Relaxed point defects in V2O5 (Pnma)

Each is one defect in a periodic cell, named by the atoms that it adds and removes. Nearby atoms may have rearranged, and its site needn't be the most stable one. Unless it was free, the lattice is the bulk crystal's, which may come from another functional.

Zr in place of one V atom (O60V23Zr, charge -1), loosely relaxed in r2SCAN+rVV10:
84
Lattice="0 0 9.849 9.8973 0 0 0 10.6659 0" pbc="T T T"
V 3.707 4.443 0.167
V 3.706 8 0.165
O 0.643 6.222 0.318
O 4.268 6.222 0.35
V 3.707 0.889 0.373
O 4.277 2.685 0.387
O 0.618 2.779 0.365
O 0.618 9.667 0.364
O 4.275 9.759 0.382
V 0.672 4.489 1.001
V 0.674 7.956 0.999
O 7.132 2.672 1.069
O 7.118 6.224 1.071
O 7.126 9.769 1.07
Zr 0.747 0.89 1.19
O 2.406 4.491 1.4
O 2.408 7.955 1.401
O 2.693 0.885 1.751
O 5.008 0.889 2.441
O 9.83 4.497 2.422
O 9.832 7.948 2.42
O 4.898 4.457 2.466
O 4.901 7.988 2.464
O 9.734 0.886 2.783
O 7.372 0.892 3.318
O 7.377 4.452 3.463
O 7.378 7.993 3.466
O 2.124 2.695 3.807
O 2.158 6.227 3.81
O 2.125 9.745 3.817
V 5.726 0.89 3.867
V 5.659 4.446 3.872
V 5.659 8 3.872
V 8.717 0.889 4.548
O 5.606 2.674 4.488
O 5.599 6.223 4.501
O 9.215 6.223 4.543
O 5.606 9.771 4.487
O 9.221 2.704 4.581
O 9.219 9.741 4.586
V 8.653 4.453 4.736
V 8.652 7.992 4.741
V 1.25 2.67 5.143
V 1.258 6.223 5.129
V 1.25 9.775 5.153
O 0.721 0.89 5.337
O 0.711 4.457 5.319
O 0.709 7.988 5.328
O 4.332 0.89 5.365
O 4.323 4.442 5.365
O 4.321 8.003 5.364
O 7.678 0.891 5.799
V 4.268 2.655 5.981
O 7.741 4.467 6.046
V 4.256 6.223 5.981
V 4.268 9.79 5.982
O 7.739 7.976 6.051
O 2.552 2.657 6.391
O 2.543 6.221 6.393
O 2.554 9.79 6.399
O 0.057 2.7 7.347
O 0.03 6.217 7.318
O 0.06 9.748 7.345
O 5.01 2.652 7.397
O 5.002 6.223 7.393
O 5.015 9.792 7.395
O 7.464 2.676 8.331
O 7.436 6.222 8.315
O 7.467 9.769 8.332
O 2.851 4.43 8.67
V 9.155 6.221 8.723
O 2.846 8.011 8.67
V 9.188 9.775 8.749
V 9.185 2.67 8.75
O 2.556 0.893 9.077
O 9.226 0.89 9.318
O 5.656 4.444 9.449
O 9.177 4.474 9.374
O 5.655 8.001 9.445
O 9.183 7.971 9.368
O 5.648 0.889 9.471
V 6.205 2.661 9.617
V 6.196 6.223 9.615
V 6.204 9.783 9.615

Zr in place of one V atom (O60V23Zr, charge +1), loosely relaxed in r2SCAN+rVV10:
84
Lattice="0 0 9.849 9.8973 0 0 0 10.6659 0" pbc="T T T"
V 3.75 4.508 0.155
V 3.75 7.934 0.16
O 4.402 2.79 0.327
O 4.405 9.652 0.337
O 0.634 6.22 0.397
O 0.37 2.661 0.526
O 4.337 6.222 0.476
O 0.365 9.779 0.528
Zr 4.048 0.889 0.773
O 7.282 2.769 0.898
O 7.283 9.673 0.9
V 0.646 4.45 1.035
O 7.244 6.223 1.048
V 0.644 7.991 1.035
V 0.288 0.888 1.07
O 2.383 4.354 1.33
O 2.381 8.088 1.332
O 2.059 0.884 1.462
O 4.867 4.376 2.527
O 9.849 4.513 2.475
O 9.847 7.925 2.476
O 4.865 8.065 2.528
O 9.576 0.89 2.551
O 4.701 0.891 2.685
O 7.363 4.398 3.434
O 7.362 8.045 3.434
O 7.292 0.888 3.461
O 2.147 2.625 3.787
O 2.162 6.22 3.771
O 2.148 9.815 3.788
V 5.666 4.435 3.907
V 5.665 8.009 3.908
V 5.67 0.889 4.028
O 9.202 2.664 4.546
O 5.601 6.221 4.485
O 9.222 6.22 4.504
O 9.203 9.777 4.544
O 5.637 2.651 4.61
O 5.635 9.793 4.609
V 8.672 0.887 4.71
V 8.664 4.455 4.684
V 8.664 7.985 4.684
V 1.257 2.664 5.112
V 1.274 6.22 5.095
V 1.257 9.776 5.112
O 0.677 0.887 5.295
O 0.723 4.434 5.27
O 0.722 8.006 5.27
O 4.342 4.433 5.405
O 4.343 8.009 5.407
O 4.394 0.889 5.514
O 7.727 0.887 6
O 7.769 4.487 6.003
V 4.278 6.221 5.996
O 7.77 7.955 6.003
V 4.268 2.685 6.067
V 4.268 9.758 6.068
O 2.541 2.623 6.388
O 2.556 6.222 6.356
O 2.541 9.82 6.388
O 0.122 6.218 7.28
O 0.123 2.63 7.383
O 5.035 6.221 7.399
O 0.124 9.811 7.383
O 4.973 2.676 7.506
O 4.972 9.769 7.507
O 7.485 2.753 8.154
O 7.486 9.689 8.155
O 7.547 6.22 8.286
O 2.963 4.553 8.622
O 2.966 7.894 8.625
V 9.155 2.686 8.725
V 9.263 6.219 8.689
V 9.155 9.754 8.725
O 9.059 0.888 9.342
O 9.298 4.462 9.318
O 9.3 7.978 9.314
O 5.726 4.503 9.381
O 5.727 7.941 9.379
O 5.829 0.888 9.491
V 6.29 2.741 9.487
V 6.291 9.703 9.489
V 6.321 6.222 9.592
O 2.185 0.884 9.799

Zr in place of one V atom (O60V23Zr, atomic moments summing to 0.8 μB), loosely relaxed in r2SCAN+rVV10:
84
Lattice="0 0 9.849 9.8973 0 0 0 10.6659 0" pbc="T T T"
V 3.74 4.506 0.144
V 3.739 7.935 0.143
O 4.355 2.789 0.333
O 4.351 9.654 0.327
O 0.599 6.222 0.408
O 4.352 6.221 0.442
O 0.419 2.693 0.529
O 0.427 9.751 0.529
Zr 3.774 0.888 0.619
O 7.165 2.702 1.025
V 0.637 4.454 1.049
O 7.247 6.222 1.032
O 7.162 9.74 1.025
V 0.502 0.889 1.088
V 0.64 7.989 1.051
O 2.385 4.418 1.33
O 2.388 8.023 1.332
O 2.089 0.902 1.812
O 4.744 0.884 2.542
O 9.536 0.886 2.455
O 4.869 4.425 2.5
O 9.855 4.518 2.501
O 9.856 7.927 2.502
O 4.871 8.02 2.5
O 7.359 4.421 3.431
O 7.36 8.022 3.431
O 7.281 0.888 3.458
O 2.128 6.22 3.791
V 5.62 0.887 3.925
O 2.232 2.724 3.857
V 5.657 4.439 3.887
V 5.658 8.003 3.888
O 2.23 9.72 3.854
O 5.594 2.651 4.531
O 9.238 2.668 4.498
O 5.605 6.221 4.496
O 5.596 9.79 4.534
O 9.238 9.775 4.5
V 8.694 0.888 4.645
O 9.195 6.221 4.552
V 8.661 4.439 4.682
V 8.662 8.003 4.684
V 1.276 2.679 5.136
V 1.255 6.221 5.126
V 1.275 9.764 5.134
O 0.729 0.888 5.223
O 0.707 4.439 5.305
O 0.708 8.003 5.303
O 4.337 0.888 5.417
O 4.329 4.438 5.387
O 4.328 8.004 5.387
O 7.833 0.889 5.989
V 4.251 2.675 6.02
O 7.76 4.414 5.998
V 4.274 6.221 5.99
O 7.76 8.028 5.999
V 4.251 9.766 6.02
O 2.538 2.619 6.433
O 2.554 6.221 6.367
O 2.538 9.823 6.431
O 0.118 6.223 7.313
O 0.099 2.647 7.357
O 5.004 2.657 7.43
O 5.035 6.221 7.391
O 0.1 9.793 7.359
O 5.004 9.786 7.431
O 7.497 2.717 8.267
O 7.528 6.222 8.274
O 7.497 9.725 8.268
O 2.95 4.549 8.61
O 2.945 7.89 8.611
V 9.191 2.666 8.743
V 9.232 6.222 8.712
V 9.192 9.777 8.745
O 9.171 0.888 9.342
O 9.278 4.46 9.337
O 9.278 7.984 9.341
O 5.727 4.486 9.392
O 5.725 7.956 9.392
O 2.083 0.892 9.459
O 5.738 0.888 9.457
V 6.25 2.695 9.564
V 6.301 6.221 9.592
V 6.249 9.747 9.563

Zr in place of one V atom (O60V23Zr, charge +3), loosely relaxed in r2SCAN+rVV10:
84
Lattice="0 0 9.849 9.8973 0 0 0 10.6659 0" pbc="T T T"
V 6.313 9.651 0.007
O 0.68 2.805 0.307
V 3.793 7.992 0.262
O 4.364 9.759 0.306
O 0.859 9.931 0.288
V 3.571 4.469 0.361
O 0.621 6.315 0.438
O 3.645 2.398 0.46
O 4.264 6.153 0.499
V 0.818 1.038 0.844
O 2.739 1.338 0.878
O 7.618 2.767 0.982
V 0.641 4.55 1.046
V 0.751 8.107 1.01
O 7.039 5.935 1.213
O 7.19 9.693 1.328
O 2.453 8.034 1.456
O 2.325 4.447 1.617
O 0.255 1.062 2.327
O 9.696 4.477 2.396
O 9.839 8.168 2.38
O 4.879 0.857 2.489
O 4.78 4.273 2.587
O 4.822 7.939 2.575
O 7.378 0.975 3.413
O 7.328 7.869 3.439
O 7.283 4.319 3.49
O 1.99 9.861 3.578
O 2.117 6.154 3.786
V 5.652 0.812 3.868
V 5.646 7.898 3.944
V 5.591 4.341 3.966
O 9.196 6.206 4.486
O 5.602 9.71 4.528
O 9.136 9.778 4.45
O 5.535 2.572 4.608
O 9.253 2.677 4.555
O 2.489 2.764 4.594
O 5.508 6.113 4.58
V 8.596 0.881 4.7
V 8.609 4.47 4.701
V 8.626 7.978 4.681
V 1.171 9.78 4.935
V 1.247 6.229 5.113
O 0.689 8.004 5.191
O 4.238 0.784 5.268
O 0.633 0.872 5.268
O 0.651 4.456 5.391
V 1.068 2.669 5.451
O 4.339 4.322 5.622
O 4.469 7.952 5.583
V 4.128 2.535 5.942
O 7.696 0.872 6.016
O 7.755 4.488 6.044
O 7.756 7.988 6.016
V 4.234 9.729 5.975
V 4.274 6.144 6.142
O 2.523 9.7 6.168
O 2.537 6.234 6.386
O 2.435 2.124 6.767
O 0.111 2.772 7.252
O 0.002 6.368 7.337
O 9.891 9.823 7.29
O 4.738 2.246 7.467
O 4.774 10.085 7.507
O 4.962 6.099 7.589
O 2.263 1.351 7.913
O 7.556 2.777 8.234
O 7.457 6.165 8.496
O 7.489 9.799 8.515
V 9.266 2.811 8.7
O 2.977 7.974 8.74
V 9.245 9.88 8.743
V 9.202 6.358 8.771
O 2.676 4.56 8.891
Zr 3.923 0.764 8.997
O 9.315 1.009 9.343
O 9.321 4.54 9.303
O 9.318 8.124 9.395
O 5.915 0.973 9.604
V 6.532 2.652 9.663
O 5.48 4.136 9.674
V 6.169 6.045 9.742
O 5.78 7.89 9.661

Zr in place of one V atom (O60V23Zr, charge +2, atomic moments summing to 0.8 μB), loosely relaxed in r2SCAN+rVV10:
84
Lattice="0 0 9.849 9.8973 0 0 0 10.6659 0" pbc="T T T"
V 3.778 4.436 0.208
V 3.785 8.007 0.235
O 0.55 2.695 0.34
O 4.409 2.671 0.38
O 0.646 6.215 0.357
O 0.544 9.764 0.374
O 4.417 9.768 0.405
O 4.322 6.21 0.45
O 2.398 0.893 0.847
V 0.689 0.895 0.932
V 0.683 4.458 1.002
V 0.675 7.991 0.995
O 7.249 6.205 1.121
O 7.336 2.79 1.21
O 7.347 9.661 1.203
O 2.408 4.37 1.376
O 2.4 8.029 1.382
O 9.822 4.453 2.414
O 9.807 7.954 2.401
O 0.15 0.942 2.45
O 4.767 0.885 2.561
O 4.75 4.415 2.663
O 4.754 8.012 2.663
O 7.315 0.948 3.346
O 7.275 4.408 3.418
O 7.288 7.955 3.42
O 2.047 9.802 3.611
O 2.086 6.132 3.799
V 5.616 0.865 3.898
V 5.611 4.431 4.003
V 5.625 7.993 4
O 9.174 9.766 4.385
O 9.246 2.676 4.479
O 9.171 6.209 4.474
V 8.617 0.865 4.554
O 5.555 2.629 4.631
V 8.594 4.474 4.634
O 5.534 6.202 4.625
V 8.621 7.979 4.623
O 5.593 9.791 4.604
O 2.496 2.82 4.873
V 1.183 9.755 4.939
V 1.233 6.218 5.137
O 0.658 0.883 5.229
O 0.694 7.997 5.196
O 4.231 0.861 5.346
O 0.599 4.442 5.377
V 0.947 2.661 5.539
O 4.406 4.387 5.673
O 4.46 8.033 5.652
O 7.755 0.875 5.898
V 4.174 2.606 5.985
O 7.715 4.439 5.965
O 7.758 8.014 5.963
V 4.213 9.816 6.082
V 4.285 6.225 6.159
O 2.498 9.758 6.214
O 2.535 6.234 6.382
O 2.375 2.021 6.926
O 0.018 2.694 7.208
O 0.046 6.24 7.258
O 0.028 9.775 7.288
O 4.727 2.308 7.507
O 4.97 6.213 7.595
O 4.656 10.212 7.622
O 2.176 1.287 8.008
O 7.496 6.211 8.345
O 7.492 2.742 8.387
O 7.458 9.709 8.375
V 9.186 2.693 8.711
O 2.988 4.388 8.666
V 9.218 6.235 8.689
O 3.011 8.054 8.689
V 9.188 9.763 8.709
O 9.241 0.918 9.303
O 9.296 4.45 9.303
O 9.291 7.981 9.309
Zr 3.924 0.879 9.37
O 5.75 4.448 9.539
O 6.005 0.899 9.62
O 5.759 7.979 9.559
V 6.295 6.216 9.693
V 6.347 2.721 9.816
V 6.362 9.714 9.803
